Relaxed crystal structures

SrAs2O6 (P-31m), relaxed in r2SCANh:
{"group": "P-31m", "cell": {"a": 4.85, "c": 5.452}, "sites": [["Sr", "1a", 0, 0, 0], ["As", "2d", "1/3", "2/3", 0.5], ["O", "6k", 0.3828, 0, 0.3111]]}

SrSeO3 (P21/m), relaxed in r2SCAN:
{"group": "P2_1/m", "cell": {"a": 4.469, "b": 5.476, "c": 6.55, "beta": 107.23}, "sites": [["Sr", "2e", 0.1563, 0.25, 0.2997], ["Se", "2e", 0.4326, 0.25, 0.8422], ["O", "2e", 0.8275, 0.25, 0.8899], ["O", "4f", 0.3222, 0.0103, 0.6708]]}

SrI2 (Pnma), relaxed in r2SCAN:
{"group": "Pnma", "cell": {"a": 12.477, "b": 4.977, "c": 8.483}, "sites": [["Sr", "4c", 0.1698, 0.25, 0.1292], ["I", "4c", 0.3766, 0.25, 0.8787], ["I", "4c", 0.3929, 0.25, 0.3739]]}
